Relaxed structures from a DFT study of Cl on O's site next to a vacancy of O in Al2O3 (R-3c)

They can include metastable forms and reference structures, such as a clean host or a free molecule. Learned potentials proposed many of the starting structures, and made any amorphous part.

A periodic cell (Al76ClO112, net moment 1 μB), relaxed in r2SCAN:
189
Lattice="4.7594 10.9914 -4.332 7.1392 -9.6175 -4.332 -11.8986 -1.3739 -4.332" pbc="T T T"
O -0.714 -1.489 -11.909
O 1.639 0.103 -11.92
O -0.921 1.376 -11.91
Al -0.006 0.002 -11.065
Al 0.007 -2.739 -10.594
Al -2.386 1.375 -10.581
Al 2.368 1.381 -10.589
O -1.652 -5.376 -9.751
O 0.934 -4.105 -9.762
O 3.119 -2.812 -9.776
O 0.734 -1.252 -9.752
O 5.506 -1.257 -9.75
O 3.31 0.019 -9.761
O -1.656 5.389 -9.75
O -3.834 -4.12 -9.738
O -1.642 -2.854 -9.747
O -4.03 -1.267 -9.729
O -1.453 0.003 -9.734
O -4.03 1.257 -9.735
O 0.724 1.264 -9.748
O 5.5 1.252 -9.728
O -1.654 2.859 -9.745
O 3.086 2.853 -9.737
O -3.835 4.126 -9.743
O 0.899 4.12 -9.746
Al -4.758 -5.49 -8.898
Al -0.001 -5.445 -8.861
Al -2.374 -1.375 -8.906
Al 7.148 -1.4 -8.883
Al 2.382 -1.325 -8.911
Al -4.756 2.748 -8.919
Al -0.011 2.745 -8.903
Al 4.727 2.731 -8.855
Al -2.381 6.873 -8.916
Al 2.433 -4.004 -8.504
Al -4.779 -8.233 -8.425
Al -2.385 -4.124 -8.422
Al -4.756 -0.006 -8.421
Al -0.004 0.002 -8.419
Al 4.776 0.001 -8.419
Al 9.537 -0.01 -8.4
Al -2.381 4.123 -8.426
Al 2.366 4.121 -8.406
Al -4.754 8.237 -8.427
O -0.952 -9.613 -7.603
O -3.136 -8.366 -7.585
O -5.498 -6.753 -7.581
O -0.849 -6.765 -7.624
O -3.325 -5.486 -7.575
O -5.497 -4.225 -7.577
O -0.729 -4.228 -7.584
O 4.137 -4.159 -7.629
O -3.105 -2.64 -7.582
O 1.656 -2.585 -7.596
O 6.437 -2.627 -7.574
O -5.681 -1.371 -7.567
O -0.916 -1.378 -7.578
O 3.846 -1.353 -7.584
O 8.614 -1.38 -7.565
O -3.109 -0.115 -7.573
O 1.651 -0.089 -7.588
O 6.425 -0.113 -7.575
O -5.488 1.486 -7.579
O -0.734 1.484 -7.579
O 4.023 1.472 -7.573
O -3.303 2.737 -7.594
O 1.445 2.747 -7.576
O -5.492 4.008 -7.597
O -0.735 4.012 -7.581
O 8.784 4.02 -7.578
O -7.859 5.609 -7.583
O -3.101 5.628 -7.604
O 1.642 5.612 -7.577
O -5.672 6.869 -7.594
O -0.917 6.877 -7.582
O -3.098 8.152 -7.591
Cl 1.621 -8.095 -7.475
O 8.82 1.452 -7.524
O 6.202 2.728 -7.533
O 3.98 3.994 -7.521
Al 2.319 -5.978 -7.082
Al -7.141 1.374 -6.798
Al -4.751 5.491 -6.781
Al 4.772 5.482 -6.756
Al -7.153 -6.875 -6.746
Al -2.435 -6.872 -6.728
Al -4.757 -2.754 -6.745
Al 0.017 -2.765 -6.742
Al 4.782 -2.716 -6.736
Al 9.535 -2.746 -6.734
Al -2.38 1.374 -6.736
Al 2.376 1.38 -6.736
Al 7.147 1.376 -6.729
Al 0 5.496 -6.739
Al -2.37 9.64 -6.745
Al -4.777 -5.492 -6.253
Al 4.817 -5.481 -6.267
Al -7.149 -1.375 -6.262
Al -2.356 -1.382 -6.269
Al 2.378 -1.367 -6.259
Al -0.004 2.747 -6.257
Al -9.542 2.771 -6.278
Al -4.767 2.762 -6.275
Al -2.365 6.889 -6.272
Al 2.389 6.862 -6.252
Al 7.138 6.862 -6.26
Al -0.04 -5.566 -6.178
Al 7.157 -1.37 -6.246
Al 4.764 2.743 -6.24
Al 2.473 -9.655 -6.086
O 3.103 -5.54 -5.468
O -8.676 1.345 -5.476
O -3.974 4.255 -5.517
O 5.681 -6.865 -5.415
O -1.694 -5.612 -5.404
O 7.865 -5.604 -5.412
O -8.79 -4.008 -5.422
O -4.04 -4.012 -5.41
O 0.726 -4.002 -5.415
O 5.501 -3.999 -5.409
O -1.46 -2.754 -5.414
O -6.217 -2.736 -5.41
O 3.305 -2.736 -5.417
O -8.801 -1.487 -5.422
O -4.012 -1.514 -5.431
O 0.725 -1.479 -5.418
O 5.496 -1.478 -5.413
O -6.432 0.13 -5.42
O -1.665 0.111 -5.411
O 3.103 0.11 -5.413
O -3.855 1.372 -5.411
O 0.913 1.373 -5.415
O 5.68 1.366 -5.395
O -1.652 2.636 -5.417
O 3.105 2.624 -5.405
O -6.451 2.672 -5.422
O 0.732 4.232 -5.42
O 5.488 4.232 -5.408
O -1.437 5.511 -5.434
O 3.303 5.497 -5.409
O 0.742 6.755 -5.409
O 5.491 6.756 -5.42
O 3.125 8.345 -5.418
O 0.956 9.562 -5.384
O 3.145 -8.224 -5.263
O 0.813 -6.857 -5.221
Al -2.389 -4.12 -4.569
Al 2.372 -4.102 -4.553
Al -4.732 -0.078 -4.645
Al -9.586 -0.042 -4.581
Al -0.014 0.003 -4.579
Al 4.754 -0.001 -4.575
Al -2.359 4.148 -4.601
Al 2.38 4.118 -4.587
Al 4.769 8.239 -4.58
Al 4.77 -8.248 -4.543
Al 2.356 -6.921 -4.173
Al -7.392 1.407 -4.221
Al -4.761 -2.758 -4.083
Al -0.004 -2.749 -4.097
Al 4.757 -2.746 -4.092
Al -2.403 1.405 -4.066
Al 2.368 1.371 -4.095
Al 0.014 5.499 -4.09
Al 4.756 5.498 -4.103
O -0.922 -4.129 -3.254
O 3.839 -4.114 -3.252
O 1.646 -2.852 -3.251
O -0.73 -1.265 -3.253
O -5.475 -1.228 -3.256
O 4.024 1.258 -3.256
O 1.641 2.861 -3.261
O -3.1 2.954 -3.275
O -0.885 4.125 -3.252
O 3.832 4.121 -3.26
O 1.671 -5.38 -3.247
O -3.109 -2.856 -3.247
O 4.028 -1.259 -3.249
O -3.305 0.002 -3.23
O 1.448 0.004 -3.249
O -0.746 1.265 -3.248
O 1.658 5.389 -3.249
Al -2.361 -1.385 -2.405
Al 2.372 -1.374 -2.412
Al 0.005 2.74 -2.414
Al -0.012 -0.009 -1.93
O 0.921 -1.374 -1.088
O -1.646 -0.126 -1.072
O 0.702 1.478 -1.092
